Relaxed structures: I-42m Cu2CdSiTe4(103) on R-3m AgScO2(0001)

1 cell of Cu2CdSiTe4(103) on 8 of AgScO2(0001), with [010] along [11-20]; the film is strained by +4.6% and +1.6% in the plane and −2.9% along its normal. The learned potential PET-MAD placed the film on the substrate, for up to three pairs of terminations. DFT then relaxed up to 6 Å on each side of the interface, with the rest of the substrate held and the rest of the film rigid, and the same atoms of each slab alone.

The interface (24 Ag, 7 Cd, 14 Cu, 48 O, 24 Sc, 7 Si and 28 Te atoms), relaxed in r2SCAN+rVV10:
152
Lattice="3.1994 -5.5415 0 11.1978 2.7708 0 0 0 53.76" pbc="T T F"
Ag 3.298 -3.63 6.86
Ag 9.697 -3.63 6.86
Ag 1.699 -0.859 6.86
Ag 8.098 -0.859 6.86
O 3.213 -5.528 8.253
O 1.614 -2.757 8.253
O 4.786 -2.772 8.333
O 8.012 -2.757 8.253
O 11.185 -2.772 8.333
O 3.186 -0.001 8.333
O 6.413 0.014 8.253
O 9.585 -0.001 8.333
Sc 6.38 -1.852 9.266
Sc 12.779 -1.852 9.266
Sc 4.78 0.919 9.266
Sc 11.179 0.919 9.266
Sc 4.817 -4.601 9.39
Sc 3.217 -1.83 9.39
Sc 9.616 -1.83 9.39
Sc 8.016 0.941 9.39
O 6.422 -3.676 10.345
O 4.823 -0.906 10.345
O 11.221 -0.905 10.345
O 9.622 1.865 10.345
O 3.172 -3.706 10.355
O 9.571 -3.706 10.355
O 1.572 -0.935 10.355
O 7.971 -0.935 10.355
Ag 3.199 -3.694 12.407
Ag 6.399 -3.694 12.407
Ag 9.598 -3.694 12.407
Ag 1.6 -0.924 12.407
Ag 4.799 -0.924 12.407
Ag 7.998 -0.924 12.407
Ag 11.198 -0.924 12.407
Ag 9.598 1.847 12.407
O 3.199 -3.694 14.474
O 6.399 -3.694 14.474
O 9.598 -3.694 14.474
O 1.6 -0.924 14.474
O 4.799 -0.924 14.474
O 7.998 -0.924 14.474
O 11.198 -0.924 14.474
O 9.598 1.847 14.474
Sc 1.6 -2.771 15.503
Sc 4.799 -2.771 15.503
Sc 7.998 -2.771 15.503
Sc 11.198 -2.771 15.503
Sc 0 0 15.503
Sc 3.199 0 15.503
Sc 6.399 0 15.503
Sc 9.598 0 15.503
O 4.799 -4.618 16.531
O 3.199 -1.847 16.531
O 6.399 -1.847 16.531
O 9.598 -1.847 16.531
O 12.797 -1.847 16.531
O 4.799 0.924 16.531
O 7.998 0.924 16.531
O 11.198 0.924 16.531
Ag 4.799 -4.618 18.598
Ag 3.199 -1.847 18.598
Ag 6.399 -1.847 18.598
Ag 9.598 -1.847 18.598
Ag 12.797 -1.847 18.598
Ag 4.799 0.924 18.598
Ag 7.998 0.924 18.598
Ag 11.198 0.924 18.598
O 4.804 -4.583 20.638
O 12.783 -1.855 20.677
O 3.264 -1.847 20.664
O 6.359 -1.826 20.68
O 9.598 -1.832 20.67
O 4.784 0.929 20.677
O 11.179 0.891 20.663
O 8.021 0.958 20.656
Sc 6.411 -3.673 21.643
Sc 1.604 -0.95 21.553
Sc 3.18 -3.703 21.651
Sc 9.605 -3.683 21.666
Sc 7.975 -0.886 21.69
Sc 9.607 1.863 21.719
Sc 11.188 -0.956 21.761
Sc 4.808 -0.88 21.787
O 1.633 -2.77 22.691
O 0.077 0.011 22.7
O 3.116 0.03 22.692
O 6.42 0.04 22.685
O 9.593 -0.001 22.729
O 4.798 -2.833 22.832
O 11.188 -2.809 22.77
O 7.975 -2.719 22.755
Cd 4.823 -4.922 24.242
Cu 7.938 -2.229 24.594
Ag 10.267 0.675 24.606
Ag 7.369 1.448 24.552
Ag 1.943 -2.57 24.828
Ag 4.888 -2.134 24.91
Te 4.566 0.768 25.341
Te 0.559 -0.827 26.401
Te 7.958 -0.601 26.578
Cu 9.17 1.63 26.763
Si 5.465 -0.231 27.394
Te 4.543 -2.579 27.664
Cu 1.999 -2.382 27.892
Te 12.189 -1.975 28.406
Cd 9.409 -1.682 28.867
Te 8.307 -4.274 29.404
Cu 5.744 -3.836 29.637
Te 1.444 -0.62 29.936
Si 10.138 2.422 30.468
Te 9.06 0.157 31.034
Cu 6.478 0.284 31.29
Te 5.647 -2.157 31.623
Cd 2.821 -1.836 32.078
Te 12.873 -1.67 32.52
Cu 10.343 -1.181 32.851
Te 9.174 -3.487 33.117
Si 6.67 -3.274 33.678
Te 2.393 0.002 34.244
Cu 14.208 -2.641 34.5
Te 10.178 0.459 34.833
Cd 7.352 0.779 35.288
Te 6.205 -1.825 35.73
Cu 3.676 -1.336 36.061
Te 2.507 -3.642 36.327
Si 11.201 -0.659 36.889
Te 10.123 -2.924 37.455
Cu 7.541 -2.796 37.71
Te 3.511 0.304 38.043
Cd 3.884 -4.917 38.498
Te 10.736 0.79 38.941
Cu 8.207 1.28 39.271
Te 7.038 -1.026 39.537
Si 4.534 -0.814 40.099
Te 3.456 -3.079 40.665
Cu 12.072 -0.181 40.921
Te 11.241 -2.622 41.253
Cd 8.415 -2.301 41.708
Te 4.08 0.647 42.139
Cu 4.757 -4.377 42.521
Te 11.604 1.619 42.733
Si 9.117 1.844 43.314
Te 8.023 -0.421 43.853
Cu 5.478 -0.213 44.122
Te 4.584 -2.642 44.449
Cd 1.685 -2.555 44.908
Cu 9.393 -2.176 44.999
Te 11.88 -2.384 45.424
Si 5.787 -4.306 45.846
Te 8.217 -4.139 46.092
Te 1.369 -0.53 46.925

The strained slab of I-42m Cu2CdSiTe4(103) alone (7 Cd, 14 Cu, 7 Si and 28 Te atoms), relaxed in r2SCAN+rVV10:
56
Lattice="3.1994 -5.5415 0 11.1978 2.7708 0 0 0 35.84" pbc="T T F"
Te 4.473 0.887 7.113
Te 11.712 1.046 7.578
Cd 5.045 -4.973 8.146
Te 7.971 -0.459 8.308
Cu 8.091 -2.908 8.934
Cu 9.611 1.411 8.852
Si 5.517 -0.334 9.039
Te 4.383 -2.577 9.592
Cu 1.788 -2.244 9.723
Te 12.339 -2.022 10.187
Cd 9.579 -1.49 10.605
Te 5.119 1.179 11.084
Cu 5.789 -3.793 11.392
Te 1.464 -0.593 11.713
Si 10.173 2.436 12.261
Te 9.095 0.171 12.827
Cu 6.513 0.298 13.082
Te 5.682 -2.143 13.415
Cd 2.856 -1.823 13.87
Te 12.908 -1.657 14.313
Cu 10.378 -1.167 14.643
Te 9.209 -3.473 14.91
Si 6.705 -3.261 15.471
Te 2.428 0.016 16.037
Cu 14.243 -2.628 16.293
Te 10.213 0.473 16.625
Cd 7.387 0.793 17.081
Te 6.24 -1.812 17.523
Cu 3.711 -1.323 17.853
Te 2.542 -3.628 18.12
Si 11.236 -0.645 18.681
Te 10.158 -2.91 19.247
Cu 7.576 -2.783 19.503
Te 3.546 0.318 19.836
Cd 3.919 -4.903 20.291
Te 10.771 0.804 20.733
Cu 8.242 1.293 21.064
Te 7.073 -1.012 21.33
Si 4.569 -0.8 21.892
Te 3.491 -3.065 22.457
Cu 12.107 -0.167 22.713
Te 11.276 -2.608 23.046
Cd 8.449 -2.287 23.501
Te 4.115 0.66 23.932
Cu 4.792 -4.363 24.314
Te 11.639 1.633 24.525
Si 9.152 1.858 25.106
Te 8.058 -0.407 25.646
Cu 5.513 -0.199 25.914
Te 4.619 -2.628 26.241
Cd 1.72 -2.542 26.701
Cu 9.428 -2.162 26.792
Te 11.915 -2.37 27.217
Si 5.822 -4.292 27.638
Te 8.252 -4.125 27.885
Te 1.404 -0.516 28.718

The interface (24 Ag, 7 Cd, 14 Cu, 48 O, 24 Sc, 7 Si and 28 Te atoms), relaxed in r2SCAN+rVV10:
152
Lattice="3.1994 -5.5415 0 11.1978 2.7708 0 0 0 53.76" pbc="T T F"
Ag 3.298 -3.63 6.79
Ag 9.697 -3.63 6.79
Ag 1.699 -0.859 6.79
Ag 8.098 -0.859 6.79
O 3.213 -5.528 8.183
O 1.614 -2.757 8.183
O 8.012 -2.757 8.183
O 6.413 0.014 8.183
O 4.786 -2.772 8.263
O 11.185 -2.772 8.263
O 3.186 -0.001 8.263
O 9.585 -0.001 8.263
Sc 6.38 -1.852 9.196
Sc 12.779 -1.852 9.196
Sc 4.78 0.919 9.196
Sc 11.179 0.919 9.196
Sc 4.817 -4.601 9.32
Sc 3.217 -1.83 9.32
Sc 9.616 -1.83 9.32
Sc 8.016 0.941 9.32
O 3.172 -3.706 10.284
O 6.422 -3.676 10.274
O 9.571 -3.706 10.284
O 1.572 -0.935 10.284
O 4.823 -0.906 10.274
O 7.971 -0.935 10.284
O 11.221 -0.905 10.274
O 9.622 1.865 10.274
Ag 3.199 -3.694 12.337
Ag 6.399 -3.694 12.337
Ag 9.598 -3.694 12.337
Ag 1.6 -0.924 12.337
Ag 4.799 -0.924 12.337
Ag 7.998 -0.924 12.337
Ag 11.198 -0.924 12.337
Ag 9.598 1.847 12.337
O 3.199 -3.694 14.403
O 6.399 -3.694 14.403
O 9.598 -3.694 14.403
O 1.6 -0.924 14.403
O 4.799 -0.924 14.403
O 7.998 -0.924 14.403
O 11.198 -0.924 14.403
O 9.598 1.847 14.403
Sc 1.6 -2.771 15.432
Sc 4.799 -2.771 15.432
Sc 7.998 -2.771 15.432
Sc 11.198 -2.771 15.432
Sc 0 0 15.432
Sc 3.199 0 15.432
Sc 6.399 0 15.432
Sc 9.598 0 15.432
O 4.799 -4.618 16.461
O 3.199 -1.847 16.461
O 6.399 -1.847 16.461
O 9.598 -1.847 16.461
O 12.797 -1.847 16.461
O 4.799 0.924 16.461
O 7.998 0.924 16.461
O 11.198 0.924 16.461
Ag 4.799 -4.618 18.527
Ag 3.199 -1.847 18.527
Ag 6.399 -1.847 18.527
Ag 9.598 -1.847 18.527
Ag 12.797 -1.847 18.527
Ag 4.799 0.924 18.527
Ag 7.998 0.924 18.527
Ag 11.198 0.924 18.527
O 4.839 -4.602 20.59
O 3.182 -1.858 20.569
O 6.431 -1.875 20.589
O 9.59 -1.902 20.612
O 12.817 -1.826 20.568
O 7.96 0.941 20.62
O 11.229 0.929 20.568
O 4.834 0.968 20.621
Sc 4.835 -0.901 21.54
Sc 11.153 -0.949 21.524
Sc 3.245 -3.709 21.551
Sc 1.607 -0.884 21.581
Sc 9.588 1.836 21.573
Sc 6.454 -3.686 21.678
Sc 8.025 -0.915 21.679
Sc 9.61 -3.696 21.844
O 3.205 -5.531 22.614
O 4.747 -2.729 22.648
O 3.225 -0.085 22.622
O 9.659 0.02 22.603
O 7.968 -2.744 22.714
O 11.301 -2.702 22.701
O 6.394 -0.062 22.695
O 12.774 -0.004 22.699
Ag 3.257 -1.758 24.212
Ag 12.777 -1.742 24.165
Ag 11.113 0.821 24.212
Ag 6.448 -1.732 24.321
Te 5.691 -4.347 25.188
Si 3.343 -3.78 25.787
Te 10.233 2.207 26.323
Te 6.723 -0.131 26.676
Cu 10.999 -3.397 26.935
Cd 3.992 0.318 27.365
Te 2.863 -2.312 27.823
Te 10.279 -1.343 28.194
Cu 11.585 0.868 28.189
Si 7.777 -1.088 28.799
Te 6.79 -3.358 29.477
Cu 4.23 -3.29 29.762
Te 0.137 -0.146 30.045
Cd 11.678 -2.546 30.411
Te 7.444 0.357 30.909
Cu 4.915 0.846 31.24
Te 3.746 -1.46 31.506
Si 1.242 -1.247 32.068
Te 11.361 -0.742 32.634
Cu 8.78 -0.615 32.889
Te 7.949 -3.055 33.222
Cd 5.122 -2.735 33.677
Te 3.976 -5.34 34.12
Cu 12.645 -2.08 34.45
Te 8.277 1.156 34.717
Si 5.772 1.368 35.278
Te 4.694 -0.897 35.844
Cu 2.112 -0.77 36.1
Te 12.479 -0.44 36.432
Cd 9.653 -0.119 36.888
Te 8.507 -2.724 37.33
Cu 5.978 -2.235 37.66
Te 4.809 -4.541 37.927
Si 13.502 -1.557 38.488
Te 9.225 1.719 39.054
Cu 9.843 -3.695 39.31
Te 5.812 -0.595 39.643
Cd 2.986 -0.274 40.098
Te 1.84 -2.879 40.54
Cu 10.508 0.381 40.87
Te 9.339 -1.925 41.137
Si 6.835 -1.712 41.698
Te 5.783 -3.983 42.233
Cu 3.213 -3.798 42.548
Te 10.41 2.05 42.839
Cd 10.773 -3.197 43.305
Te 6.324 -0.21 43.711
Cu 3.786 0.441 44.249
Te 2.769 -2.01 44.364
Si 11.442 0.867 44.87
Cu 7.542 -1.831 45.186
Te 10.147 -1.289 45.412
Cd 4.487 -3.804 45.821
Cu 12.177 -2.47 46.064
Te 7.148 -3.872 46.487
Te 11.105 2.254 46.942

The strained slab of I-42m Cu2CdSiTe4(103) alone (7 Cd, 14 Cu, 7 Si and 28 Te atoms), relaxed in r2SCAN+rVV10:
56
Lattice="3.1994 -5.5415 0 11.1978 2.7708 0 0 0 35.84" pbc="T T F"
Te 5.809 -3.952 7.046
Te 10.316 2.209 7.915
Si 3.693 -4.089 8.175
Te 6.949 -0.065 8.56
Cu 11.238 -3.363 8.985
Cd 4.206 0.354 9.076
Te 2.841 -2.206 9.545
Cu 11.496 1.001 9.877
Te 10.384 -1.304 10.113
Si 7.874 -1.115 10.667
Te 6.837 -3.392 11.26
Cu 4.247 -3.231 11.473
Te 0.228 -0.135 11.866
Cd 11.784 -2.578 12.268
Te 7.498 0.344 12.739
Cu 4.969 0.833 13.069
Te 3.8 -1.472 13.335
Si 1.296 -1.26 13.897
Te 11.415 -0.754 14.463
Cu 8.834 -0.627 14.719
Te 8.003 -3.068 15.052
Cd 5.176 -2.747 15.507
Te 0.831 0.189 15.949
Cu 12.699 -2.092 16.279
Te 8.33 1.143 16.546
Si 5.826 1.356 17.107
Te 4.748 -0.909 17.673
Cu 2.166 -0.782 17.929
Te 12.533 -0.452 18.262
Cd 9.707 -0.132 18.717
Te 8.561 -2.736 19.159
Cu 6.031 -2.247 19.489
Te 4.863 -4.553 19.756
Si 13.556 -1.57 20.317
Te 9.279 1.707 20.883
Cu 9.896 -3.708 21.139
Te 5.866 -0.607 21.472
Cd 3.04 -0.287 21.927
Te 1.894 -2.891 22.369
Cu 10.562 0.368 22.7
Te 9.393 -1.937 22.966
Si 6.889 -1.725 23.528
Te 5.837 -3.996 24.062
Cu 3.267 -3.81 24.377
Te 10.464 2.038 24.668
Cd 10.827 -3.21 25.134
Te 6.378 -0.222 25.54
Cu 3.84 0.429 26.078
Te 2.823 -2.022 26.193
Si 11.496 0.854 26.699
Cu 7.596 -1.844 27.015
Te 10.201 -1.301 27.241
Cd 4.54 -3.817 27.65
Cu 12.231 -2.482 27.893
Te 7.201 -3.885 28.316
Te 11.159 2.241 28.771
